Relaxed structures from a DFT study of H2 adsorbed on Rh(111) precovered with 1.3 (Cp) per nm²

They can include metastable forms and reference structures, such as a clean host or a free molecule. Learned potentials proposed many of the starting structures, and made any amorphous part.

A slab (C10H12Rh100), relaxed in rev-vdW-DF2 with the first 50 atoms held:
122
Lattice="13.4753 0 0 -6.7377 11.67 0 0 0 25" pbc="T T F"
Rh 0 1.556 6
Rh 2.695 1.556 6
Rh 5.39 1.556 6
Rh 8.085 1.556 6
Rh 10.78 1.556 6
Rh -1.347 3.89 6
Rh 1.348 3.89 6
Rh 4.043 3.89 6
Rh 6.738 3.89 6
Rh 9.433 3.89 6
Rh -2.695 6.224 6
Rh 0 6.224 6
Rh 2.695 6.224 6
Rh 5.39 6.224 6
Rh 8.085 6.224 6
Rh -4.043 8.558 6
Rh -1.347 8.558 6
Rh 1.348 8.558 6
Rh 4.043 8.558 6
Rh 6.738 8.558 6
Rh -5.39 10.892 6
Rh -2.695 10.892 6
Rh 0 10.892 6
Rh 2.695 10.892 6
Rh 5.39 10.892 6
Rh 1.348 0.778 8.2
Rh 4.043 0.778 8.2
Rh 6.738 0.778 8.2
Rh 9.433 0.778 8.2
Rh 12.128 0.778 8.2
Rh 0 3.112 8.2
Rh 2.695 3.112 8.2
Rh 5.39 3.112 8.2
Rh 8.085 3.112 8.2
Rh 10.78 3.112 8.2
Rh -1.347 5.446 8.2
Rh 1.348 5.446 8.2
Rh 4.043 5.446 8.2
Rh 6.738 5.446 8.2
Rh 9.433 5.446 8.2
Rh -2.695 7.78 8.2
Rh 0 7.78 8.2
Rh 2.695 7.78 8.2
Rh 5.39 7.78 8.2
Rh 8.085 7.78 8.2
Rh -4.043 10.114 8.2
Rh -1.347 10.114 8.2
Rh 1.348 10.114 8.2
Rh 4.043 10.114 8.2
Rh 6.738 10.114 8.2
Rh 0.002 0.018 10.378
Rh 5.389 0 10.374
Rh 8.077 0 10.364
Rh 10.778 0.017 10.377
Rh -1.345 2.336 10.374
Rh 1.342 2.327 10.386
Rh 4.053 2.322 10.374
Rh 6.728 2.325 10.38
Rh 9.44 2.319 10.379
Rh -2.684 4.66 10.365
Rh -0.01 4.671 10.391
Rh 2.685 4.658 10.36
Rh 5.39 4.662 10.351
Rh 8.093 4.658 10.359
Rh -4.031 7.001 10.36
Rh -1.34 7.005 10.368
Rh 1.336 7 10.372
Rh 4.036 7 10.355
Rh 6.741 7.001 10.352
Rh -5.386 9.343 10.354
Rh -2.69 9.35 10.383
Rh -0.004 9.344 10.369
Rh 2.69 9.339 10.354
Rh 5.39 9.35 10.359
Rh -4.029 11.666 10.372
Rh 2.687 1.563 12.507
Rh 8.096 1.567 12.511
Rh 1.392 3.895 12.517
Rh 4.059 3.913 12.521
Rh 6.734 3.915 12.524
Rh 9.404 3.909 12.514
Rh -2.719 6.226 12.524
Rh 2.722 6.228 12.525
Rh 5.394 6.231 12.522
Rh 8.08 6.227 12.526
Rh -4.067 8.544 12.527
Rh -1.36 8.538 12.514
Rh 6.734 8.549 12.524
Rh 1.369 8.569 12.522
Rh 4.047 8.552 12.523
Rh -5.394 10.865 12.514
Rh 2.686 10.874 12.52
Rh 5.387 10.853 12.512
Rh -1.363 3.892 12.597
Rh 0.012 10.879 12.6
Rh 0.015 1.548 12.691
Rh 10.762 1.542 12.697
Rh 5.4 1.577 12.698
Rh 0.015 6.231 12.665
Rh -2.709 10.875 12.698
H -0.4 6.571 14.236
H 0.424 6.055 14.263
C -1.364 3.33 14.639
C -0.491 11.154 14.639
C 3.933 0.012 14.732
C 6.091 0.952 14.698
C -0.594 1.085 14.726
C 11.403 1.065 14.728
C 4.692 1.278 14.733
C 10.944 2.427 14.701
C -0.172 2.458 14.695
C -1.861 10.598 14.7
H 10.834 0.225 15.129
H -0.004 0.261 15.132
H 6.881 1.61 15.065
H 4.285 2.207 15.137
H 0.793 2.814 15.06
H 9.974 2.757 15.077
H -2.069 9.596 15.077
H -3.815 11.606 15.136
H -1.382 4.276 15.189
H 0.322 10.664 15.187

A slab (C10H12Rh100), relaxed in rev-vdW-DF2 with the first 50 atoms held:
122
Lattice="13.4753 0 0 -6.7377 11.67 0 0 0 25" pbc="T T F"
Rh 0 1.556 6
Rh 2.695 1.556 6
Rh 5.39 1.556 6
Rh 8.085 1.556 6
Rh 10.78 1.556 6
Rh -1.347 3.89 6
Rh 1.348 3.89 6
Rh 4.043 3.89 6
Rh 6.738 3.89 6
Rh 9.433 3.89 6
Rh -2.695 6.224 6
Rh 0 6.224 6
Rh 2.695 6.224 6
Rh 5.39 6.224 6
Rh 8.085 6.224 6
Rh -4.043 8.558 6
Rh -1.347 8.558 6
Rh 1.348 8.558 6
Rh 4.043 8.558 6
Rh 6.738 8.558 6
Rh -5.39 10.892 6
Rh -2.695 10.892 6
Rh 0 10.892 6
Rh 2.695 10.892 6
Rh 5.39 10.892 6
Rh 1.348 0.778 8.2
Rh 4.043 0.778 8.2
Rh 6.738 0.778 8.2
Rh 9.433 0.778 8.2
Rh 12.128 0.778 8.2
Rh 0 3.112 8.2
Rh 2.695 3.112 8.2
Rh 5.39 3.112 8.2
Rh 8.085 3.112 8.2
Rh 10.78 3.112 8.2
Rh -1.347 5.446 8.2
Rh 1.348 5.446 8.2
Rh 4.043 5.446 8.2
Rh 6.738 5.446 8.2
Rh 9.433 5.446 8.2
Rh -2.695 7.78 8.2
Rh 0 7.78 8.2
Rh 2.695 7.78 8.2
Rh 5.39 7.78 8.2
Rh 8.085 7.78 8.2
Rh -4.043 10.114 8.2
Rh -1.347 10.114 8.2
Rh 1.348 10.114 8.2
Rh 4.043 10.114 8.2
Rh 6.738 10.114 8.2
Rh -1.343 2.336 10.35
Rh 1.352 2.348 10.377
Rh 4.039 2.347 10.373
Rh 6.731 2.333 10.353
Rh 9.432 2.335 10.352
Rh -2.69 4.681 10.361
Rh 0.015 4.664 10.377
Rh 2.697 4.667 10.374
Rh 5.378 4.666 10.379
Rh 8.084 4.68 10.358
Rh -4.043 7.021 10.377
Rh -1.343 7.013 10.38
Rh 1.352 6.994 10.363
Rh 4.038 6.994 10.367
Rh 6.731 7.006 10.373
Rh -2.695 9.334 10.374
Rh -0.013 9.325 10.378
Rh 2.696 9.33 10.354
Rh 5.396 9.328 10.366
Rh 8.088 9.322 10.399
Rh -6.725 11.667 10.361
Rh -4.037 11.668 10.372
Rh -1.358 11.666 10.367
Rh 1.338 11.663 10.358
Rh 4.048 11.665 10.357
Rh 2.694 1.534 12.508
Rh -0.025 1.551 12.524
Rh 5.413 1.558 12.518
Rh 8.094 1.557 12.523
Rh 10.774 1.554 12.521
Rh -1.363 3.872 12.522
Rh 6.758 3.876 12.524
Rh 9.432 3.881 12.526
Rh -2.699 6.185 12.512
Rh -0.01 6.225 12.506
Rh 5.408 6.221 12.513
Rh 8.085 6.194 12.525
Rh 1.366 8.562 12.517
Rh 4.022 8.57 12.521
Rh -5.413 10.923 12.515
Rh 0.035 10.913 12.515
Rh 2.699 10.898 12.523
Rh 5.375 10.912 12.528
Rh 2.696 6.241 12.603
Rh -2.685 10.914 12.603
Rh 1.327 3.88 12.699
Rh 4.063 3.885 12.693
Rh -4.035 8.557 12.694
Rh -1.321 8.557 12.69
Rh 6.721 8.555 12.661
H 6.419 9.024 14.226
H 6.719 8.1 14.259
C 2.694 5.666 14.64
C -2.654 10.347 14.639
C 1.963 3.408 14.73
C 3.441 3.413 14.728
C 1.517 4.774 14.701
C 3.877 4.782 14.696
C -3.395 8.093 14.733
C -1.917 8.092 14.729
C -3.833 9.46 14.7
C -1.474 9.459 14.693
H 1.382 2.577 15.133
H 4.031 2.59 15.132
H 0.548 5.105 15.077
H 4.846 5.123 15.065
H -3.976 7.263 15.137
H -1.336 7.262 15.133
H -4.798 9.806 15.072
H -0.502 9.799 15.056
H 2.693 6.617 15.185
H -2.651 11.294 15.189

A slab (C10H12Rh100), relaxed in rev-vdW-DF2 with the first 50 atoms held:
122
Lattice="13.4753 0 0 -6.7377 11.67 0 0 0 25" pbc="T T F"
Rh 0 1.556 6
Rh 2.695 1.556 6
Rh 5.39 1.556 6
Rh 8.085 1.556 6
Rh 10.78 1.556 6
Rh -1.347 3.89 6
Rh 1.348 3.89 6
Rh 4.043 3.89 6
Rh 6.738 3.89 6
Rh 9.433 3.89 6
Rh -2.695 6.224 6
Rh 0 6.224 6
Rh 2.695 6.224 6
Rh 5.39 6.224 6
Rh 8.085 6.224 6
Rh -4.043 8.558 6
Rh -1.347 8.558 6
Rh 1.348 8.558 6
Rh 4.043 8.558 6
Rh 6.738 8.558 6
Rh -5.39 10.892 6
Rh -2.695 10.892 6
Rh 0 10.892 6
Rh 2.695 10.892 6
Rh 5.39 10.892 6
Rh 1.348 0.778 8.2
Rh 4.043 0.778 8.2
Rh 6.738 0.778 8.2
Rh 9.433 0.778 8.2
Rh 12.128 0.778 8.2
Rh 0 3.112 8.2
Rh 2.695 3.112 8.2
Rh 5.39 3.112 8.2
Rh 8.085 3.112 8.2
Rh 10.78 3.112 8.2
Rh -1.347 5.446 8.2
Rh 1.348 5.446 8.2
Rh 4.043 5.446 8.2
Rh 6.738 5.446 8.2
Rh 9.433 5.446 8.2
Rh -2.695 7.78 8.2
Rh 0 7.78 8.2
Rh 2.695 7.78 8.2
Rh 5.39 7.78 8.2
Rh 8.085 7.78 8.2
Rh -4.043 10.114 8.2
Rh -1.347 10.114 8.2
Rh 1.348 10.114 8.2
Rh 4.043 10.114 8.2
Rh 6.738 10.114 8.2
Rh 0.01 0 10.359
Rh 2.704 0.003 10.37
Rh -1.344 2.337 10.35
Rh 4.037 2.344 10.371
Rh 6.731 2.33 10.353
Rh 9.431 2.333 10.351
Rh 1.35 2.35 10.377
Rh -2.69 4.681 10.36
Rh 0.016 4.672 10.38
Rh 2.695 4.669 10.376
Rh 5.375 4.66 10.377
Rh 8.084 4.671 10.355
Rh -4.039 7.018 10.374
Rh -1.338 7.016 10.385
Rh 1.352 7.005 10.391
Rh 4.029 6.993 10.368
Rh 6.732 6.997 10.354
Rh -5.376 9.328 10.372
Rh -2.692 9.333 10.375
Rh -0.003 9.322 10.397
Rh 2.692 9.329 10.362
Rh 5.387 9.329 10.357
Rh -1.354 11.66 10.369
Rh 1.336 11.659 10.359
Rh 4.038 11.664 10.356
Rh -0.028 1.544 12.522
Rh 2.688 1.532 12.508
Rh 5.409 1.556 12.515
Rh 8.093 1.562 12.524
Rh 10.774 1.553 12.522
Rh -1.368 3.869 12.524
Rh 6.757 3.88 12.522
Rh 9.43 3.881 12.526
Rh -2.709 6.183 12.513
Rh -0.029 6.209 12.515
Rh 5.419 6.235 12.513
Rh 8.072 6.208 12.521
Rh 4.066 8.57 12.522
Rh 6.721 8.55 12.519
Rh -5.427 10.903 12.512
Rh 0.02 10.929 12.514
Rh 2.71 10.915 12.528
Rh 5.387 10.894 12.526
Rh 2.711 6.222 12.598
Rh -2.705 10.913 12.601
Rh 1.326 3.875 12.699
Rh 4.067 3.88 12.688
Rh -4.074 8.549 12.691
Rh -1.362 8.558 12.696
Rh 1.359 8.562 12.651
H 1.823 9.077 14.167
H 1.213 8.332 14.287
C 2.717 5.646 14.64
C -2.763 10.349 14.639
C 1.966 3.394 14.727
C 3.443 3.387 14.722
C 1.532 4.765 14.701
C 3.893 4.752 14.694
C -3.462 8.083 14.731
C -1.985 8.108 14.735
C -3.928 9.441 14.696
C -1.57 9.483 14.698
H 1.378 2.568 15.131
H 4.027 2.555 15.119
H 0.567 5.104 15.081
H 4.863 5.084 15.066
H -4.032 7.241 15.126
H -1.393 7.291 15.148
H -4.904 9.764 15.062
H -0.609 9.848 15.063
H 2.733 6.588 15.199
H -2.78 11.297 15.189

A slab (C10H12Rh100), relaxed in rev-vdW-DF2 with the first 50 atoms held:
122
Lattice="13.4753 0 0 -6.7377 11.67 0 0 0 25" pbc="T T F"
Rh 0 1.556 6
Rh 2.695 1.556 6
Rh 5.39 1.556 6
Rh 8.085 1.556 6
Rh 10.78 1.556 6
Rh -1.347 3.89 6
Rh 1.348 3.89 6
Rh 4.043 3.89 6
Rh 6.738 3.89 6
Rh 9.433 3.89 6
Rh -2.695 6.224 6
Rh 0 6.224 6
Rh 2.695 6.224 6
Rh 5.39 6.224 6
Rh 8.085 6.224 6
Rh -4.043 8.558 6
Rh -1.347 8.558 6
Rh 1.348 8.558 6
Rh 4.043 8.558 6
Rh 6.738 8.558 6
Rh -5.39 10.892 6
Rh -2.695 10.892 6
Rh 0 10.892 6
Rh 2.695 10.892 6
Rh 5.39 10.892 6
Rh 1.348 0.778 8.2
Rh 4.043 0.778 8.2
Rh 6.738 0.778 8.2
Rh 9.433 0.778 8.2
Rh 12.128 0.778 8.2
Rh 0 3.112 8.2
Rh 2.695 3.112 8.2
Rh 5.39 3.112 8.2
Rh 8.085 3.112 8.2
Rh 10.78 3.112 8.2
Rh -1.347 5.446 8.2
Rh 1.348 5.446 8.2
Rh 4.043 5.446 8.2
Rh 6.738 5.446 8.2
Rh 9.433 5.446 8.2
Rh -2.695 7.78 8.2
Rh 0 7.78 8.2
Rh 2.695 7.78 8.2
Rh 5.39 7.78 8.2
Rh 8.085 7.78 8.2
Rh -4.043 10.114 8.2
Rh -1.347 10.114 8.2
Rh 1.348 10.114 8.2
Rh 4.043 10.114 8.2
Rh 6.738 10.114 8.2
Rh 0.012 -0.001 10.362
Rh 2.704 0.004 10.372
Rh -1.343 2.336 10.352
Rh 1.351 2.349 10.379
Rh 4.037 2.345 10.374
Rh 6.731 2.332 10.355
Rh 9.432 2.334 10.353
Rh -2.69 4.681 10.362
Rh 0.014 4.664 10.377
Rh 2.696 4.666 10.376
Rh 5.375 4.66 10.379
Rh 8.084 4.672 10.356
Rh -4.04 7.018 10.375
Rh -1.342 7.013 10.383
Rh 1.351 6.994 10.366
Rh 4.034 6.992 10.368
Rh 6.732 6.998 10.357
Rh -5.375 9.328 10.374
Rh -2.693 9.334 10.374
Rh -0.013 9.324 10.381
Rh 2.691 9.329 10.356
Rh 5.393 9.331 10.358
Rh -1.357 11.666 10.369
Rh 1.337 11.662 10.36
Rh 4.043 11.667 10.355
Rh -0.026 1.544 12.524
Rh 2.691 1.531 12.511
Rh 5.411 1.557 12.52
Rh 8.094 1.556 12.524
Rh 10.775 1.551 12.524
Rh -1.365 3.871 12.524
Rh 6.758 3.88 12.524
Rh 9.431 3.881 12.528
Rh -2.704 6.185 12.512
Rh -0.012 6.227 12.51
Rh 5.418 6.239 12.516
Rh 8.074 6.21 12.525
Rh 1.365 8.562 12.522
Rh 4.045 8.572 12.529
Rh 6.723 8.551 12.524
Rh -5.424 10.902 12.515
Rh 0.033 10.91 12.517
Rh 2.703 10.895 12.525
Rh 5.384 10.891 12.527
Rh 2.701 6.244 12.604
Rh -2.695 10.911 12.605
Rh 1.327 3.881 12.697
Rh 4.064 3.887 12.694
Rh -4.062 8.55 12.694
Rh -1.331 8.558 12.696
C 2.706 5.67 14.642
C -2.706 10.341 14.641
C 1.952 3.418 14.731
C 3.43 3.41 14.73
C 1.521 4.789 14.7
C 3.88 4.774 14.7
C -3.434 8.084 14.731
C -1.957 8.091 14.732
C -3.882 9.448 14.699
C -1.521 9.46 14.701
H 1.363 2.595 15.136
H 4.011 2.579 15.133
H 0.554 5.131 15.073
H 4.851 5.106 15.072
H -4.014 7.251 15.131
H -1.373 7.265 15.14
H -4.853 9.783 15.068
H -0.555 9.806 15.071
H 2.714 6.62 15.186
H -2.71 11.289 15.191
H 6.285 1.135 15.532
H 6.118 1.082 16.267

A slab (C10H12Rh100), relaxed in rev-vdW-DF2 with the first 50 atoms held:
122
Lattice="13.4753 0 0 -6.7377 11.67 0 0 0 25" pbc="T T F"
Rh 0 1.556 6
Rh 2.695 1.556 6
Rh 5.39 1.556 6
Rh 8.085 1.556 6
Rh 10.78 1.556 6
Rh -1.347 3.89 6
Rh 1.348 3.89 6
Rh 4.043 3.89 6
Rh 6.738 3.89 6
Rh 9.433 3.89 6
Rh -2.695 6.224 6
Rh 0 6.224 6
Rh 2.695 6.224 6
Rh 5.39 6.224 6
Rh 8.085 6.224 6
Rh -4.043 8.558 6
Rh -1.347 8.558 6
Rh 1.348 8.558 6
Rh 4.043 8.558 6
Rh 6.738 8.558 6
Rh -5.39 10.892 6
Rh -2.695 10.892 6
Rh 0 10.892 6
Rh 2.695 10.892 6
Rh 5.39 10.892 6
Rh 1.348 0.778 8.2
Rh 4.043 0.778 8.2
Rh 6.738 0.778 8.2
Rh 9.433 0.778 8.2
Rh 12.128 0.778 8.2
Rh 0 3.112 8.2
Rh 2.695 3.112 8.2
Rh 5.39 3.112 8.2
Rh 8.085 3.112 8.2
Rh 10.78 3.112 8.2
Rh -1.347 5.446 8.2
Rh 1.348 5.446 8.2
Rh 4.043 5.446 8.2
Rh 6.738 5.446 8.2
Rh 9.433 5.446 8.2
Rh -2.695 7.78 8.2
Rh 0 7.78 8.2
Rh 2.695 7.78 8.2
Rh 5.39 7.78 8.2
Rh 8.085 7.78 8.2
Rh -4.043 10.114 8.2
Rh -1.347 10.114 8.2
Rh 1.348 10.114 8.2
Rh 4.043 10.114 8.2
Rh 6.738 10.114 8.2
Rh 0.012 -0.001 10.362
Rh 2.704 0.003 10.372
Rh -1.343 2.336 10.352
Rh 1.351 2.348 10.379
Rh 4.038 2.345 10.374
Rh 6.731 2.332 10.355
Rh 9.431 2.334 10.353
Rh -2.69 4.681 10.362
Rh 0.015 4.664 10.378
Rh 2.696 4.666 10.376
Rh 5.376 4.66 10.379
Rh 8.084 4.672 10.356
Rh -4.04 7.018 10.375
Rh -1.342 7.012 10.382
Rh 1.351 6.994 10.366
Rh 4.034 6.992 10.368
Rh 6.732 6.998 10.357
Rh -5.375 9.328 10.374
Rh -2.693 9.334 10.375
Rh -0.013 9.324 10.381
Rh 2.691 9.329 10.356
Rh 5.393 9.331 10.358
Rh -1.357 11.666 10.369
Rh 1.337 11.662 10.36
Rh 4.043 11.667 10.355
Rh -0.026 1.544 12.524
Rh 2.691 1.531 12.51
Rh 5.411 1.557 12.52
Rh 8.094 1.556 12.525
Rh 10.775 1.551 12.524
Rh -1.365 3.871 12.524
Rh 6.758 3.88 12.524
Rh 9.431 3.881 12.527
Rh -2.704 6.185 12.512
Rh -0.012 6.226 12.51
Rh 5.418 6.239 12.515
Rh 8.074 6.21 12.525
Rh 1.365 8.562 12.522
Rh 4.045 8.572 12.529
Rh 6.723 8.552 12.524
Rh -5.424 10.902 12.515
Rh 0.033 10.91 12.517
Rh 2.703 10.895 12.525
Rh 5.384 10.891 12.527
Rh 2.699 6.244 12.604
Rh -2.693 10.911 12.605
Rh 1.328 3.88 12.699
Rh 4.064 3.888 12.692
Rh -4.062 8.551 12.694
Rh -1.331 8.556 12.695
C 2.698 5.67 14.642
C -2.696 10.338 14.64
C 1.965 3.412 14.731
C 3.442 3.417 14.729
C 1.52 4.779 14.702
C 3.88 4.785 14.698
C -3.437 8.084 14.731
C -1.96 8.083 14.73
C -1.516 9.449 14.7
C -3.878 9.452 14.7
H 1.383 2.583 15.136
H 4.031 2.592 15.132
H 0.551 5.112 15.078
H 4.848 5.127 15.067
H -4.021 7.254 15.131
H -1.38 7.253 15.137
H -4.847 9.792 15.068
H -0.548 9.789 15.073
H 2.698 6.621 15.186
H -2.694 11.285 15.193
H -2.977 9.151 17.618
H -2.622 9.351 18.249

A slab (C10H12Rh100), relaxed in rev-vdW-DF2 with the first 50 atoms held:
122
Lattice="13.4753 0 0 -6.7377 11.67 0 0 0 25" pbc="T T F"
Rh 0 1.556 6
Rh 2.695 1.556 6
Rh 5.39 1.556 6
Rh 8.085 1.556 6
Rh 10.78 1.556 6
Rh -1.347 3.89 6
Rh 1.348 3.89 6
Rh 4.043 3.89 6
Rh 6.738 3.89 6
Rh 9.433 3.89 6
Rh -2.695 6.224 6
Rh 0 6.224 6
Rh 2.695 6.224 6
Rh 5.39 6.224 6
Rh 8.085 6.224 6
Rh -4.043 8.558 6
Rh -1.347 8.558 6
Rh 1.348 8.558 6
Rh 4.043 8.558 6
Rh 6.738 8.558 6
Rh -5.39 10.892 6
Rh -2.695 10.892 6
Rh 0 10.892 6
Rh 2.695 10.892 6
Rh 5.39 10.892 6
Rh 1.348 0.778 8.2
Rh 4.043 0.778 8.2
Rh 6.738 0.778 8.2
Rh 9.433 0.778 8.2
Rh 12.128 0.778 8.2
Rh 0 3.112 8.2
Rh 2.695 3.112 8.2
Rh 5.39 3.112 8.2
Rh 8.085 3.112 8.2
Rh 10.78 3.112 8.2
Rh -1.347 5.446 8.2
Rh 1.348 5.446 8.2
Rh 4.043 5.446 8.2
Rh 6.738 5.446 8.2
Rh 9.433 5.446 8.2
Rh -2.695 7.78 8.2
Rh 0 7.78 8.2
Rh 2.695 7.78 8.2
Rh 5.39 7.78 8.2
Rh 8.085 7.78 8.2
Rh -4.043 10.114 8.2
Rh -1.347 10.114 8.2
Rh 1.348 10.114 8.2
Rh 4.043 10.114 8.2
Rh 6.738 10.114 8.2
Rh 2.7 0.002 10.352
Rh 5.394 0.015 10.38
Rh 8.079 0.01 10.376
Rh 13.474 0 10.353
Rh -1.349 2.338 10.356
Rh 1.353 2.347 10.361
Rh 4.058 2.33 10.378
Rh 6.739 2.333 10.378
Rh 9.417 2.326 10.38
Rh 0.002 4.685 10.376
Rh 2.701 4.679 10.383
Rh 5.394 4.658 10.368
Rh 8.076 4.657 10.369
Rh 10.774 4.664 10.357
Rh -4.04 6.997 10.358
Rh -1.331 6.994 10.376
Rh 1.35 7 10.376
Rh 4.029 6.99 10.383
Rh 6.733 6.994 10.355
Rh -2.682 9.336 10.361
Rh 0.01 9.339 10.375
Rh 2.685 9.33 10.371
Rh 5.379 9.328 10.359
Rh 8.086 9.332 10.355
Rh 4.035 11.668 10.355
Rh -0.003 1.548 12.528
Rh 2.675 1.536 12.525
Rh 10.8 1.546 12.526
Rh -1.361 3.876 12.527
Rh 1.337 3.851 12.514
Rh 4.028 3.893 12.514
Rh 9.461 3.906 12.518
Rh -2.711 6.217 12.526
Rh 5.408 6.228 12.524
Rh 8.087 6.239 12.53
Rh -4.05 8.557 12.528
Rh -1.385 8.568 12.518
Rh 4.076 8.576 12.52
Rh 6.745 8.561 12.526
Rh -5.397 10.887 12.525
Rh -2.724 10.88 12.527
Rh -0.007 10.868 12.518
Rh 2.716 10.893 12.522
Rh 5.397 10.893 12.526
Rh 6.744 3.91 12.607
Rh 1.349 8.576 12.607
Rh 5.366 1.548 12.699
Rh 8.108 1.553 12.697
Rh -0.022 6.217 12.697
Rh 2.712 6.222 12.699
C 6.743 3.33 14.645
C 1.348 8.003 14.644
C 5.992 1.078 14.732
C 7.47 1.072 14.733
C 5.56 2.447 14.704
C 7.919 2.435 14.706
C 2.08 5.748 14.735
C 0.601 5.752 14.735
C 0.165 7.12 14.705
C 2.525 7.112 14.706
H 8.051 0.24 15.134
H 5.403 0.254 15.135
H 4.592 2.786 15.077
H 8.889 2.768 15.077
H 0.015 4.924 15.135
H 2.658 4.916 15.138
H 3.495 7.449 15.076
H -0.803 7.462 15.074
H 6.75 4.281 15.188
H 1.351 8.952 15.191
H -1.139 9.862 16.551
H -0.521 9.785 16.972

A slab (C10H12Rh100), relaxed in rev-vdW-DF2 with the first 50 atoms held:
122
Lattice="13.4753 0 0 -6.7377 11.67 0 0 0 25" pbc="T T F"
Rh 0 1.556 6
Rh 2.695 1.556 6
Rh 5.39 1.556 6
Rh 8.085 1.556 6
Rh 10.78 1.556 6
Rh -1.347 3.89 6
Rh 1.348 3.89 6
Rh 4.043 3.89 6
Rh 6.738 3.89 6
Rh 9.433 3.89 6
Rh -2.695 6.224 6
Rh 0 6.224 6
Rh 2.695 6.224 6
Rh 5.39 6.224 6
Rh 8.085 6.224 6
Rh -4.043 8.558 6
Rh -1.347 8.558 6
Rh 1.348 8.558 6
Rh 4.043 8.558 6
Rh 6.738 8.558 6
Rh -5.39 10.892 6
Rh -2.695 10.892 6
Rh 0 10.892 6
Rh 2.695 10.892 6
Rh 5.39 10.892 6
Rh 1.348 0.778 8.2
Rh 4.043 0.778 8.2
Rh 6.738 0.778 8.2
Rh 9.433 0.778 8.2
Rh 12.128 0.778 8.2
Rh 0 3.112 8.2
Rh 2.695 3.112 8.2
Rh 5.39 3.112 8.2
Rh 8.085 3.112 8.2
Rh 10.78 3.112 8.2
Rh -1.347 5.446 8.2
Rh 1.348 5.446 8.2
Rh 4.043 5.446 8.2
Rh 6.738 5.446 8.2
Rh 9.433 5.446 8.2
Rh -2.695 7.78 8.2
Rh 0 7.78 8.2
Rh 2.695 7.78 8.2
Rh 5.39 7.78 8.2
Rh 8.085 7.78 8.2
Rh -4.043 10.114 8.2
Rh -1.347 10.114 8.2
Rh 1.348 10.114 8.2
Rh 4.043 10.114 8.2
Rh 6.738 10.114 8.2
Rh 0.013 0 10.36
Rh 2.705 0.003 10.374
Rh -1.343 2.337 10.351
Rh 1.352 2.349 10.38
Rh 4.036 2.343 10.376
Rh 6.73 2.331 10.353
Rh 9.431 2.334 10.352
Rh -2.69 4.681 10.36
Rh 0.015 4.664 10.379
Rh 2.697 4.667 10.377
Rh 5.375 4.66 10.38
Rh 8.084 4.672 10.354
Rh -4.04 7.018 10.376
Rh -1.342 7.013 10.383
Rh 1.35 6.992 10.367
Rh 4.033 6.991 10.369
Rh 6.731 6.998 10.355
Rh -5.375 9.329 10.374
Rh -2.693 9.334 10.376
Rh -0.014 9.325 10.383
Rh 2.691 9.328 10.355
Rh 5.392 9.33 10.357
Rh -1.358 11.664 10.371
Rh 1.336 11.662 10.358
Rh 4.043 11.666 10.354
Rh -0.03 1.545 12.526
Rh 2.688 1.531 12.515
Rh 5.41 1.556 12.52
Rh 8.092 1.557 12.524
Rh 10.773 1.55 12.524
Rh -1.367 3.87 12.524
Rh 6.757 3.879 12.524
Rh 9.43 3.882 12.527
Rh -2.705 6.186 12.513
Rh -0.014 6.227 12.514
Rh 5.418 6.24 12.516
Rh 8.071 6.208 12.526
Rh 1.365 8.562 12.523
Rh 4.043 8.573 12.529
Rh 6.721 8.551 12.524
Rh -5.427 10.903 12.516
Rh 0.032 10.91 12.519
Rh 2.701 10.895 12.524
Rh 5.384 10.89 12.527
Rh 2.701 6.243 12.608
Rh -2.694 10.91 12.609
Rh 1.324 3.879 12.701
Rh 4.066 3.886 12.694
Rh -4.068 8.55 12.693
Rh -1.331 8.557 12.701
C 2.705 5.664 14.645
C -2.703 10.337 14.645
C 1.957 3.413 14.735
C 3.435 3.407 14.732
C 1.522 4.782 14.707
C 3.881 4.771 14.704
C -3.454 8.087 14.732
C -1.976 8.08 14.736
C -1.527 9.443 14.709
C -3.887 9.456 14.703
H 1.368 2.588 15.14
H 4.019 2.577 15.131
H 0.556 5.122 15.082
H 4.852 5.106 15.072
H -1.401 7.248 15.141
H -4.044 7.261 15.13
H -4.857 9.8 15.066
H -0.559 9.779 15.083
H 2.714 6.615 15.188
H -2.7 11.284 15.195
H 0.916 7.785 16.68
H 0.631 7.424 17.275
